Relaxed structures: R-3m B13C2(0001) on P63/mmc La(0001)

3 cells of B13C2(0001) on 7 of La(0001), with [1-100] along [5-4-10]; the film is strained by +1.5% and +1.5% in the plane and −0.4% along its normal. The learned potential PET-MAD placed the film on the substrate, for up to three pairs of terminations. DFT then relaxed up to 6 Å on each side of the interface, with the rest of the substrate held and the rest of the film rigid, and the same atoms of each slab alone.

The interface (117 B, 18 C and 28 La atoms), relaxed in r2SCAN+rVV10:
163
Lattice="-1.8751 9.7435 0 -7.5005 -6.4957 0 0 0 35.84" pbc="T T F"
La -7.496 -4.337 7.13
La -5.621 -1.089 7.13
La -1.871 -1.089 7.13
La -7.496 2.159 7.13
La -3.746 2.159 7.13
La -5.621 5.407 7.13
La -1.871 5.407 7.13
La -5.613 -3.259 9.899
La -7.489 -0.012 9.899
La -3.738 -0.012 9.899
La -9.364 3.236 9.899
La -5.613 3.236 9.899
La -1.863 3.236 9.899
La -3.738 6.484 9.899
La -3.575 -2.214 12.839
La -1.913 0.833 12.834
La -7.34 4.091 12.826
La -3.854 4.259 12.818
La -1.836 7.217 12.85
La -7.451 -2.225 12.851
La -5.613 0.903 12.913
La -5.45 -3.005 15.564
La -9.243 2.971 15.579
La -2.221 3.3 15.586
La -7.367 -0.251 16.631
La -3.631 0.285 16.647
La -5.948 3.262 16.643
La -3.76 6.53 16.657
B -1.313 -0.36 17.693
B -1.574 4.582 17.7
B -6.54 5.58 17.7
B -5.239 -1.301 18.13
B -7.93 1.949 18.129
B -3.768 2.658 18.13
B -4.077 -2.554 18.223
B -3.265 4.29 18.224
B -2.093 8.069 18.226
B -5.789 -2.942 18.278
B -2.072 3 18.281
B -9.075 3.249 18.282
C -8.195 -1.106 18.861
C -2.456 -0.003 18.858
C -6.282 4.415 18.863
B -6.68 -1.642 19.2
B -3.691 -1.055 19.192
B -8.489 0.487 19.193
B -2.752 1.577 19.197
B -7.503 3.371 19.198
B -4.755 3.873 19.195
B -4.691 -3.851 19.43
B -1.035 -0.495 19.427
B -1.831 4.402 19.43
B -5.352 -0.483 19.776
B -7.164 1.64 19.774
B -4.419 2.147 19.775
B -7.2 -5.871 19.917
B -6.327 -3.254 19.916
B -3.403 -2.683 19.889
B -1.53 2.685 19.916
B -3.485 4.934 19.89
B -2.545 7.548 19.889
C -5.646 1.103 20.079
C -7.519 -4.31 20.177
C -3.771 6.513 20.151
B -6.046 -1.776 20.911
B -4.207 -1.414 20.902
B -8.544 1.113 20.902
B -2.951 2.19 20.91
B -7.936 2.888 20.91
B -4.183 3.603 20.903
B -4.824 -3.131 20.991
B -2.386 3.925 20.991
B -2.219 9.004 20.99
B -7.52 -4.311 21.612
B -5.645 1.102 21.571
B -3.77 6.514 21.601
B -7.149 -1.402 22.21
B -3.319 -0.661 22.204
B -1.517 -0.334 22.229
B -8.331 -0.032 22.203
B -2.724 1.048 22.209
B -7.059 3.654 22.21
B -5.281 3.993 22.204
B -1.449 4.74 22.229
B -6.465 5.391 22.228
C -7.519 -4.312 23.018
C -5.643 1.101 23.018
C -3.768 6.514 23.018
B -5.996 -4.833 23.284
B -7.829 -2.734 23.285
B -2.204 -1.652 23.285
B -6.857 0.043 23.283
B -4.121 0.58 23.284
B -1.232 1.126 23.283
B -5.954 2.679 23.285
B -4.982 5.456 23.283
B -2.246 5.993 23.284
B -4.709 -3.726 23.889
B -6.539 -1.629 23.89
B -3.807 -1.089 23.89
B -0.914 -0.546 23.89
B -8.459 0.604 23.889
B -2.834 1.687 23.889
B -7.557 3.241 23.89
B -4.664 3.784 23.89
B -1.932 4.324 23.89
C -5.017 -2.149 24.159
C -8.768 2.181 24.159
C -3.142 3.264 24.159
B -7.947 -2.109 24.965
B -2.321 -1.026 24.965
B -7.34 -0.372 24.963
B -3.522 0.367 24.963
B -1.714 0.711 24.963
B -6.071 3.304 24.965
B -7.273 4.698 24.963
B -5.464 5.041 24.963
B -1.647 5.78 24.963
B -5.037 -2.142 25.574
B -8.787 2.188 25.574
B -3.162 3.271 25.574
B -6.51 -4.662 26.266
B -7.724 -3.263 26.265
B -6.453 0.401 26.264
B -4.635 0.751 26.266
B -0.827 1.484 26.264
B -5.849 2.15 26.265
B -4.577 5.814 26.264
B -2.76 6.164 26.266
B -3.973 7.563 26.265
C -5.027 -2.146 27.015
C -8.777 2.184 27.015
C -3.152 3.267 27.015
B -7.194 -6.011 27.32
B -6.217 -3.177 27.321
B -3.534 -2.661 27.31
B -5.319 -0.598 27.32
B -7.284 1.669 27.31
B -4.342 2.236 27.321
B -1.658 2.752 27.31
B -3.444 4.815 27.32
B -2.466 7.649 27.321
B -5.869 -4.886 27.957
B -7.854 -2.593 27.951
B -2.229 -1.511 27.951
B -6.97 -0.046 27.954
B -3.994 0.527 27.957
B -1.345 1.037 27.954
B -5.979 2.82 27.951
B -5.095 5.367 27.954
B -2.119 5.94 27.957
C -8.149 -1.063 28.069
C -2.524 0.02 28.069
C -6.274 4.35 28.069
B -6.538 1.408 28.839
B -0.912 2.491 28.839
B -4.662 6.821 28.839
B -7.347 -5.237 28.85
B -6.815 -3.695 28.85
B -5.472 0.176 28.85
B -4.94 1.718 28.85
B -3.597 5.589 28.85
B -3.065 7.131 28.85

The strained slab of R-3m B13C2(0001) alone (117 B and 18 C atoms), relaxed in r2SCAN+rVV10:
135
Lattice="-1.8751 9.7435 0 -7.5005 -6.4957 0 0 0 25.6" pbc="T T F"
B -1.318 -0.432 7.261
B -1.573 4.569 7.262
B -6.489 5.538 7.262
B -5.733 -2.98 7.724
B -4.03 -2.652 7.724
B -2.076 2.989 7.724
B -9.074 3.172 7.725
B -3.212 4.3 7.725
B -2.141 8.028 7.725
B -5.151 -1.418 7.812
B -8.013 1.887 7.814
B -3.72 2.711 7.811
C -8.172 -1.143 8.23
C -2.447 -0.042 8.23
C -6.264 4.365 8.231
B -6.682 -1.68 8.595
B -3.633 -1.093 8.595
B -8.49 0.409 8.595
B -2.728 1.517 8.595
B -7.474 3.343 8.596
B -4.761 3.864 8.594
B -4.676 -3.881 8.939
B -1.006 -0.541 8.94
B -1.825 4.354 8.94
B -4.416 2.108 9.249
B -5.325 -0.514 9.251
B -7.141 1.585 9.25
B -7.167 -5.896 9.376
B -6.335 -3.291 9.374
B -3.357 -2.717 9.374
B -1.507 2.623 9.375
B -3.493 4.916 9.375
B -2.533 7.478 9.375
C -7.503 -4.353 9.647
C -5.627 1.06 9.559
C -3.753 6.473 9.647
B -6.026 -1.812 10.358
B -4.192 -1.459 10.358
B -8.525 1.076 10.358
B -2.94 2.15 10.357
B -7.915 2.841 10.358
B -4.165 3.561 10.358
B -4.812 -3.175 10.46
B -2.369 3.883 10.46
B -2.201 8.966 10.46
B -5.627 1.061 11.045
B -7.503 -4.349 11.082
B -3.753 6.475 11.082
B -7.141 -1.447 11.675
B -3.293 -0.703 11.676
B -1.492 -0.375 11.706
B -8.32 -0.081 11.675
B -2.7 1.001 11.675
B -7.04 3.625 11.676
B -5.268 3.962 11.675
B -1.437 4.692 11.707
B -6.453 5.359 11.706
C -7.502 -4.353 12.492
C -5.627 1.06 12.492
C -3.752 6.474 12.492
B -5.979 -4.873 12.757
B -7.813 -2.775 12.758
B -2.187 -1.692 12.758
B -6.84 0.003 12.756
B -4.104 0.54 12.757
B -1.215 1.085 12.756
B -5.937 2.638 12.758
B -4.965 5.416 12.756
B -2.229 5.953 12.757
B -4.693 -3.767 13.362
B -6.522 -1.669 13.363
B -3.79 -1.13 13.364
B -0.897 -0.587 13.363
B -8.443 0.564 13.362
B -2.817 1.646 13.362
B -7.54 3.201 13.364
B -4.647 3.744 13.363
B -1.915 4.283 13.364
C -5.001 -2.19 13.632
C -8.751 2.141 13.632
C -3.126 3.223 13.632
B -7.93 -2.15 14.438
B -2.305 -1.067 14.438
B -7.323 -0.413 14.436
B -3.506 0.327 14.437
B -1.698 0.67 14.436
B -6.055 3.263 14.438
B -7.256 4.657 14.437
B -5.448 5 14.436
B -1.631 5.74 14.437
B -5.021 -2.183 15.048
B -8.771 2.148 15.048
B -3.145 3.23 15.048
B -6.494 -4.703 15.74
B -7.707 -3.303 15.739
B -6.436 0.361 15.737
B -4.618 0.71 15.74
B -0.811 1.443 15.737
B -5.832 2.11 15.739
B -4.561 5.774 15.737
B -2.743 6.123 15.74
B -3.957 7.523 15.739
C -5.01 -2.187 16.489
C -8.761 2.144 16.489
C -3.135 3.226 16.489
B -7.178 -6.052 16.794
B -6.2 -3.218 16.794
B -3.517 -2.702 16.783
B -5.303 -0.639 16.794
B -7.267 1.629 16.783
B -4.325 2.195 16.794
B -1.642 2.711 16.783
B -3.428 4.774 16.794
B -2.45 7.608 16.794
B -5.853 -4.926 17.431
B -7.838 -2.634 17.424
B -2.212 -1.551 17.424
B -6.954 -0.086 17.428
B -3.978 0.487 17.431
B -1.328 0.996 17.428
B -5.962 2.779 17.424
B -5.079 5.327 17.428
B -2.102 5.9 17.431
C -8.133 -1.104 17.543
C -2.507 -0.021 17.543
C -6.258 4.309 17.543
B -7.331 -5.277 18.323
B -6.798 -3.736 18.324
B -5.456 0.136 18.323
B -6.521 1.368 18.313
B -4.923 1.677 18.324
B -0.896 2.45 18.313
B -3.58 5.549 18.323
B -4.646 6.781 18.313
B -3.048 7.09 18.324

The interface (117 B, 18 C and 28 La atoms), relaxed in r2SCAN+rVV10:
163
Lattice="-1.8751 9.7435 0 -7.5005 -6.4957 0 0 0 35.84" pbc="T T F"
La -7.496 -4.337 7.062
La -5.621 -1.089 7.062
La -1.871 -1.089 7.062
La -7.496 2.159 7.062
La -3.746 2.159 7.062
La -5.621 5.407 7.062
La -1.871 5.407 7.062
La -5.613 -3.259 9.831
La -7.489 -0.012 9.831
La -3.738 -0.012 9.831
La -9.364 3.236 9.831
La -5.613 3.236 9.831
La -1.863 3.236 9.831
La -3.738 6.484 9.831
La -3.846 -2.135 12.744
La -5.41 0.973 12.687
La -1.869 7.483 12.735
La -7.378 -2.512 12.771
La -3.599 4.062 12.792
La -7.431 4.034 13.004
La -1.797 0.935 13.143
La -7.053 -0.131 15.183
La -4.659 6.012 15.228
La -5.54 2.802 16.319
La -6.252 -3.808 16.401
La -2.046 8.453 16.41
La -2.037 4.317 16.848
La -3.775 -0.621 16.858
B -7.755 -0.402 17.746
B -6.07 -0.059 17.724
B -4.183 5.323 17.748
B -5.296 6.642 17.748
B -1.847 0.639 17.836
B -7.185 1.231 17.759
B -5.863 5.017 17.774
B -7.677 -5.571 17.908
B -1.306 2.177 17.862
C -4.376 2.381 18.417
C -6.288 -3.011 18.616
C -2.545 7.804 18.633
B -2.879 1.861 18.749
B -4.807 -3.534 18.839
B -6.61 -1.465 18.768
B -8.561 0.803 18.838
B -5.613 1.37 18.768
B -4.724 3.934 18.784
B -3.749 6.782 18.768
B -7.417 -4.066 18.913
B -0.909 -0.41 18.917
B -3.49 -2.439 19.398
B -8.202 -0.877 19.395
B -5.339 -0.311 19.366
B -2.545 0.21 19.439
B -7.228 1.909 19.416
B -1.59 2.953 19.447
B -6.326 4.518 19.427
B -3.463 5.084 19.377
B -7.121 -5.762 19.537
C -3.796 -0.84 19.652
C -7.496 3.461 19.732
C -1.924 4.55 19.657
B -6.714 -0.808 20.46
B -1.083 0.289 20.544
B -7.915 0.583 20.489
B -6.1 0.939 20.457
B -2.306 1.663 20.484
B -0.489 1.987 20.547
B -4.841 4.583 20.468
B -6.046 5.989 20.49
B -4.238 6.333 20.464
B -3.809 -0.842 21.126
B -1.932 4.56 21.129
B -7.483 3.456 21.164
B -7.073 -3.692 21.785
B -5.284 -3.359 21.771
B -6.488 -1.977 21.76
B -5.206 1.701 21.759
B -3.42 2.055 21.768
B -4.612 3.431 21.762
B -3.333 7.112 21.76
B -1.533 7.463 21.77
B -2.743 8.824 21.786
C -3.792 -0.852 22.569
C -7.542 3.479 22.569
C -1.917 4.561 22.569
B -5.966 -4.683 22.834
B -7.899 -2.467 22.835
B -5.012 -1.899 22.836
B -2.274 -1.384 22.835
B -4.091 0.73 22.834
B -8.762 2.431 22.836
B -6.024 2.946 22.835
B -3.137 3.514 22.836
B -2.216 6.143 22.834
B -7.572 -4.132 23.44
B -4.683 -3.566 23.441
B -6.62 -1.35 23.442
B -0.994 -0.267 23.442
B -8.433 0.764 23.441
B -5.697 1.281 23.44
B -2.807 1.847 23.441
B -4.744 4.064 23.442
B -3.822 6.694 23.44
C -6.915 0.232 23.71
C -1.29 1.315 23.71
C -5.04 5.645 23.71
B -6.099 -4.05 24.499
B -7.28 -2.665 24.502
B -5.495 -2.335 24.502
B -4.224 1.363 24.499
B -5.405 2.748 24.502
B -3.62 3.078 24.502
B -2.349 6.777 24.499
B -3.53 8.161 24.502
B -1.745 8.491 24.502
B -6.831 0.201 25.128
B -1.206 1.284 25.128
B -4.956 5.614 25.128
B -2.81 -1.189 25.73
B -6.56 3.141 25.73
B -0.934 4.224 25.73
B -4.581 -1.583 25.838
B -3.961 0.21 25.837
B -8.331 2.748 25.838
B -2.706 3.83 25.838
B -7.711 4.541 25.837
B -2.086 5.623 25.837
C -6.812 0.194 26.569
C -1.187 1.277 26.569
C -4.937 5.607 26.569
B -3.437 -2.584 26.804
B -8.069 -0.791 26.806
B -2.444 0.291 26.806
B -7.187 1.746 26.804
B -1.562 2.829 26.804
B -6.194 4.622 26.806
B -7.203 -5.736 26.948
B -5.328 -0.323 26.948
B -3.453 5.09 26.948
B -7.707 -2.526 27.21
B -2.081 -1.443 27.21
B -5.831 2.887 27.21
B -5.879 -4.564 27.586
B -5.01 -2.057 27.582
B -4.004 0.849 27.586
B -8.76 2.274 27.582
B -3.134 3.356 27.582
B -2.128 6.262 27.586
C -6.278 -3.022 27.929
C -4.403 2.391 27.929
C -2.527 7.804 27.929
B -3.388 -1.901 28.45
B -4.459 -0.619 28.392
B -7.138 2.43 28.45
B -1.513 3.512 28.45
B -8.209 3.711 28.392
B -2.584 4.794 28.392
B -8.451 -1.359 28.455
B -2.826 -0.277 28.455
B -6.576 4.054 28.455
B -7.408 -2.63 28.909
B -5.532 2.783 28.909
B -3.657 8.196 28.909

The strained slab of R-3m B13C2(0001) alone (117 B and 18 C atoms), relaxed in r2SCAN+rVV10:
135
Lattice="-1.8751 9.7435 0 -7.5005 -6.4957 0 0 0 25.6" pbc="T T F"
B -7.346 -5.24 7.268
B -7.053 -0.131 7.266
B -5.471 0.173 7.267
B -1.427 0.951 7.266
B -6.525 1.391 7.268
B -0.899 2.473 7.268
B -5.177 5.282 7.266
B -3.595 5.586 7.267
B -4.65 6.804 7.268
C -5.725 -2.77 8.033
C -3.849 2.643 8.033
C -1.975 8.055 8.033
B -6.909 -3.796 8.163
B -4.245 -3.284 8.161
B -6.021 -1.233 8.162
B -0.396 -0.15 8.162
B -7.995 1.048 8.161
B -5.033 1.617 8.163
B -2.369 2.13 8.161
B -4.146 4.18 8.162
B -3.158 7.03 8.163
B -6.588 -5.504 8.8
B -2.927 -2.151 8.802
B -7.66 -0.656 8.8
B -4.712 -0.091 8.8
B -2.034 0.426 8.8
B -6.677 2.179 8.802
B -1.052 3.262 8.802
B -5.785 4.756 8.8
B -2.837 5.322 8.8
C -3.224 -0.605 9.106
C -6.975 3.726 9.106
C -1.349 4.808 9.106
B -7.408 -4.229 9.857
B -6.147 -0.585 9.857
B -0.521 0.497 9.857
B -7.373 0.832 9.857
B -5.532 1.184 9.857
B -1.748 1.914 9.857
B -4.272 4.827 9.857
B -5.498 6.245 9.857
B -3.658 6.597 9.857
B -3.225 -0.602 10.559
B -6.975 3.728 10.559
B -1.349 4.811 10.559
B -6.525 -3.467 11.168
B -4.722 -3.116 11.171
B -5.928 -1.732 11.169
B -8.472 1.214 11.171
B -4.65 1.946 11.168
B -2.847 2.297 11.171
B -4.053 3.681 11.169
B -2.775 7.359 11.168
B -2.178 9.094 11.169
C -3.228 -0.606 11.977
C -6.979 3.724 11.977
C -1.353 4.807 11.977
B -5.403 -4.437 12.242
B -7.335 -2.221 12.242
B -4.449 -1.653 12.244
B -1.71 -1.139 12.242
B -3.528 0.976 12.242
B -8.199 2.677 12.244
B -5.46 3.192 12.242
B -2.573 3.76 12.244
B -1.653 6.389 12.242
B -7.009 -3.887 12.848
B -4.119 -3.32 12.848
B -6.056 -1.104 12.849
B -0.431 -0.021 12.849
B -7.869 1.01 12.848
B -5.134 1.526 12.848
B -2.244 2.093 12.848
B -4.181 4.309 12.849
B -3.259 6.939 12.848
C -6.352 0.478 13.118
C -0.726 1.56 13.118
C -4.476 5.891 13.118
B -5.536 -3.804 13.907
B -6.717 -2.419 13.909
B -4.932 -2.089 13.91
B -3.661 1.609 13.907
B -8.682 2.241 13.91
B -4.842 2.994 13.909
B -3.057 3.324 13.91
B -1.786 7.022 13.907
B -2.967 8.407 13.909
B -6.268 0.447 14.536
B -0.642 1.529 14.536
B -4.393 5.86 14.536
B -7.871 -2.026 15.138
B -2.246 -0.944 15.138
B -5.996 3.387 15.138
B -4.017 -1.337 15.246
B -3.397 0.456 15.245
B -7.768 2.993 15.246
B -2.142 4.076 15.246
B -7.148 4.787 15.245
B -1.522 5.869 15.245
C -6.249 0.44 15.976
C -0.623 1.522 15.976
C -4.374 5.853 15.976
B -2.874 -2.339 16.212
B -7.506 -0.545 16.214
B -1.881 0.537 16.214
B -6.624 1.992 16.212
B -0.998 3.074 16.212
B -5.631 4.868 16.214
B -6.639 -5.49 16.356
B -4.764 -0.077 16.356
B -2.889 5.336 16.356
B -7.143 -2.28 16.618
B -1.518 -1.197 16.618
B -5.268 3.133 16.618
B -5.315 -4.319 16.994
B -4.446 -1.811 16.99
B -3.44 1.095 16.994
B -8.196 2.519 16.99
B -2.571 3.602 16.99
B -1.565 6.508 16.994
C -5.714 -2.776 17.337
C -3.839 2.637 17.337
C -1.964 8.05 17.337
B -3.895 -0.373 17.8
B -7.646 3.957 17.8
B -2.02 5.04 17.8
B -2.824 -1.655 17.858
B -7.888 -1.114 17.863
B -2.262 -0.031 17.863
B -6.575 2.675 17.858
B -0.949 3.758 17.858
B -6.012 4.299 17.863
B -6.844 -2.384 18.317
B -4.969 3.029 18.317
B -3.094 8.442 18.317

The interface (117 B, 18 C and 28 La atoms), relaxed in r2SCAN+rVV10:
163
Lattice="-1.8751 9.7435 0 -7.5005 -6.4957 0 0 0 34.56" pbc="T T F"
La -7.496 -4.337 6.604
La -5.621 -1.089 6.604
La -1.871 -1.089 6.604
La -7.496 2.159 6.604
La -3.746 2.159 6.604
La -5.621 5.407 6.604
La -1.871 5.407 6.604
La -5.613 -3.259 9.373
La -7.489 -0.012 9.373
La -3.738 -0.012 9.373
La -9.364 3.236 9.373
La -5.613 3.236 9.373
La -1.863 3.236 9.373
La -3.738 6.484 9.373
La -1.96 7.438 12.174
La -7.476 -2.404 12.319
La -5.55 1.098 12.31
La -7.46 3.917 12.292
La -3.529 -2.411 12.377
La -1.724 1.053 12.366
La -3.715 4.125 12.635
La -5.4 -3.635 14.722
La -7.924 -0.065 14.694
La -3.806 0.212 14.881
La -0.103 -0.071 15.754
La -4.135 6.686 16.332
La -5.737 2.754 16.398
La -1.419 3.484 16.359
B -3.346 1.918 17.089
B -6.121 5.213 17.056
B -1.803 5.962 17.058
B -5.938 -4.858 17.248
B -2.208 0.679 17.331
B -8.705 1.056 17.346
B -7.678 -0.262 17.374
B -5.276 -3.365 17.59
B -3.804 0.457 17.678
B -2.528 -0.806 18
B -6.933 -3.855 18.124
B -7.089 1.089 18.15
B -3.545 3.274 18.29
B -4.808 4.722 18.294
B -2.892 5.084 18.29
B -6.742 -5.78 18.498
B -0.994 0.327 18.52
B -9.152 2.268 18.492
B -5.433 -2.034 18.551
B -6.58 -0.702 18.568
B -4.848 -0.421 18.572
C -8.023 -3.254 19.046
C -2.526 -2.019 19.023
C -6.331 2.113 19.052
B -5.061 3.205 19.343
B -2.101 3.784 19.339
B -4.075 6.078 19.323
B -7.772 2.746 19.543
B -6.911 -2.138 19.576
B -4.031 -1.622 19.576
B -1.271 -1.086 19.553
B -5.947 0.588 19.611
B -0.33 1.674 19.569
B -3.422 2.696 20.025
B -5.354 4.91 20.018
B -2.467 5.471 20.016
B -6.211 -5.375 20.198
B -5.303 -2.711 20.201
B -7.231 -0.523 20.238
B -4.339 0.045 20.202
B -1.594 0.585 20.197
B -9.051 1.615 20.158
C -4.991 -4.311 20.393
C -3.121 1.125 20.396
C -1.265 6.52 20.395
B -4.56 3.653 21.093
B -2.729 4.012 21.093
B -3.957 5.419 21.088
B -7.684 -5.425 21.237
B -4.611 -1.408 21.247
B -0.809 -0.663 21.229
B -8.366 2.91 21.227
B -6.427 -1.765 21.254
B -5.837 -0.021 21.263
B -5 -4.305 21.847
B -8.75 0.026 21.847
B -3.125 1.108 21.847
B -7.32 -2.54 22.483
B -3.489 -1.784 22.488
B -1.694 -1.457 22.483
B -6.064 1.152 22.486
B -0.439 2.234 22.486
B -7.239 2.547 22.488
B -5.445 2.873 22.483
B -1.613 3.629 22.488
B -4.189 6.565 22.486
C -5 -4.305 23.281
C -8.75 0.026 23.281
C -3.124 1.109 23.281
B -6.517 -3.772 23.548
B -3.779 -3.254 23.546
B -2.827 -0.473 23.547
B -7.53 1.076 23.546
B -4.642 1.641 23.548
B -1.904 2.159 23.546
B -6.577 3.858 23.547
B -0.951 4.94 23.547
B -2.766 7.055 23.548
B -7.795 -4.891 24.153
B -6.844 -2.105 24.154
B -4.106 -1.588 24.152
B -1.219 -1.022 24.154
B -5.92 0.523 24.153
B -7.856 2.742 24.152
B -4.969 3.308 24.154
B -2.231 3.825 24.152
B -4.045 5.936 24.153
C -7.499 -6.469 24.507
C -5.624 -1.056 24.507
C -3.749 4.357 24.507
B -7.147 -3.556 25.192
B -3.277 -2.816 25.192
B -8.32 -2.21 25.191
B -2.695 -1.127 25.191
B -7.027 1.514 25.192
B -5.271 1.857 25.192
B -1.402 2.597 25.192
B -6.445 3.203 25.191
B -3.396 7.27 25.192
B -7.502 -6.461 25.967
B -5.627 -1.048 25.967
B -3.751 4.365 25.967
B -5.965 -3.975 26.411
B -4.226 -3.642 26.41
B -8.558 -0.982 26.411
B -2.933 0.101 26.411
B -7.976 0.689 26.41
B -4.089 1.438 26.411
B -2.35 1.771 26.41
B -6.683 4.431 26.411
B -2.214 6.851 26.411
C -7.496 -6.477 27.429
C -5.621 -1.064 27.429
C -3.746 4.349 27.429
B -6.268 -5.408 27.464
B -5.316 -2.658 27.462
B -7.16 -0.531 27.462
B -4.393 0.005 27.464
B -1.534 0.552 27.462
B -9.066 1.672 27.462
B -3.441 2.755 27.462
B -5.285 4.882 27.462
B -2.518 5.418 27.464
B -6.711 -3.717 27.904
B -3.621 -3.122 27.896
B -8.406 -1.76 27.898
B -2.781 -0.678 27.898
B -7.371 1.208 27.896
B -4.836 1.696 27.904
B -1.746 2.291 27.896
B -6.531 3.653 27.898
B -2.961 7.109 27.904
C -8.122 -3.226 28.202
C -2.497 -2.143 28.202
C -6.247 2.187 28.202

The strained slab of R-3m B13C2(0001) alone (117 B and 18 C atoms), relaxed in r2SCAN+rVV10:
135
Lattice="-1.8751 9.7435 0 -7.5005 -6.4957 0 0 0 24" pbc="T T F"
B -5.975 -4.81 6.61
B -5.469 -3.348 6.62
B -7.68 -0.1 6.577
B -2.221 0.503 6.581
B -3.728 0.186 6.664
B -8.667 1.082 6.668
B -3.234 1.815 6.749
B -6.192 5.176 6.739
B -1.784 5.987 6.749
B -7.058 -3.632 7.217
B -2.58 -1.015 7.224
B -7.017 1.307 7.226
B -3.552 3.275 7.488
B -4.778 4.688 7.486
B -2.941 5.042 7.488
B -6.743 -5.834 7.663
B -5.435 -2.063 7.662
B -6.6 -0.735 7.677
B -4.877 -0.406 7.674
B -0.979 0.334 7.677
B -1.703 8.755 7.672
C -8.074 -3.263 8.257
C -2.519 -2.099 8.262
C -6.305 2.129 8.263
B -5.072 3.189 8.552
B -2.108 3.764 8.551
B -4.083 6.049 8.552
B -6.92 -2.188 8.742
B -4.028 -1.636 8.735
B -0.332 1.673 8.744
B -7.775 2.702 8.734
B -1.293 -1.105 8.755
B -5.957 0.59 8.758
B -3.436 2.675 9.228
B -5.356 4.888 9.223
B -2.48 5.443 9.228
B -6.227 -5.392 9.345
B -5.303 -2.732 9.343
B -4.362 0.035 9.34
B -1.57 8.09 9.339
B -7.237 -0.538 9.359
B -1.602 0.571 9.358
C -5.003 -4.327 9.565
C -3.136 1.095 9.568
C -1.265 6.498 9.568
B -4.566 3.634 10.291
B -2.743 3.987 10.29
B -3.963 5.385 10.291
B -6.425 -1.775 10.407
B -4.632 -1.418 10.402
B -0.803 -0.677 10.414
B -5.841 -0.051 10.416
B -0.202 1.042 10.409
B -8.384 2.905 10.402
B -5.009 -4.325 11.015
B -3.134 1.088 11.015
B -1.259 6.501 11.015
B -7.329 -2.56 11.652
B -3.498 -1.804 11.657
B -6.074 1.131 11.655
B -0.448 2.214 11.655
B -7.248 2.526 11.657
B -5.454 2.853 11.652
B -1.623 3.609 11.657
B -4.199 6.545 11.655
B -3.579 8.266 11.652
C -5.009 -4.325 12.45
C -3.134 1.088 12.45
C -1.259 6.501 12.45
B -6.526 -3.792 12.716
B -3.789 -3.275 12.714
B -2.836 -0.493 12.716
B -7.539 1.056 12.714
B -4.651 1.621 12.716
B -1.913 2.138 12.714
B -6.586 3.837 12.716
B -0.961 4.92 12.716
B -2.776 7.034 12.716
B -6.854 -2.125 13.322
B -4.115 -1.609 13.321
B -1.228 -1.043 13.322
B -5.93 0.502 13.321
B -0.304 1.585 13.321
B -7.865 2.722 13.321
B -4.979 3.288 13.322
B -2.24 3.804 13.321
B -4.054 5.915 13.321
C -5.633 -1.077 13.675
C -0.008 0.006 13.675
C -3.758 4.336 13.675
B -7.156 -3.576 14.361
B -3.286 -2.836 14.36
B -2.704 -1.148 14.36
B -7.037 1.494 14.36
B -5.281 1.837 14.361
B -1.411 2.577 14.36
B -6.454 3.183 14.36
B -0.829 4.265 14.36
B -3.406 7.25 14.361
B -5.636 -1.068 15.136
B -0.01 0.015 15.136
B -3.761 4.345 15.136
B -5.974 -3.995 15.58
B -4.235 -3.662 15.578
B -2.942 0.08 15.579
B -7.985 0.668 15.578
B -4.099 1.418 15.58
B -2.36 1.751 15.578
B -6.693 4.411 15.579
B -1.067 5.494 15.579
B -2.224 6.831 15.58
B -6.277 -5.428 16.633
B -5.325 -2.679 16.63
C -5.631 -1.085 16.597
B -7.169 -0.551 16.63
B -4.402 -0.015 16.633
C -0.005 -0.002 16.597
B -1.544 0.531 16.63
B -3.45 2.734 16.63
C -3.755 4.328 16.597
B -5.294 4.862 16.63
B -2.527 5.398 16.633
B -1.575 8.147 16.63
B -6.72 -3.738 17.072
B -3.63 -3.143 17.065
B -2.79 -0.698 17.067
B -7.38 1.188 17.065
B -4.845 1.675 17.072
B -1.755 2.27 17.065
B -6.54 3.632 17.067
B -0.915 4.715 17.067
B -2.97 7.089 17.072
C -2.506 -2.164 17.37
C -6.256 2.167 17.37
C -0.631 3.249 17.37
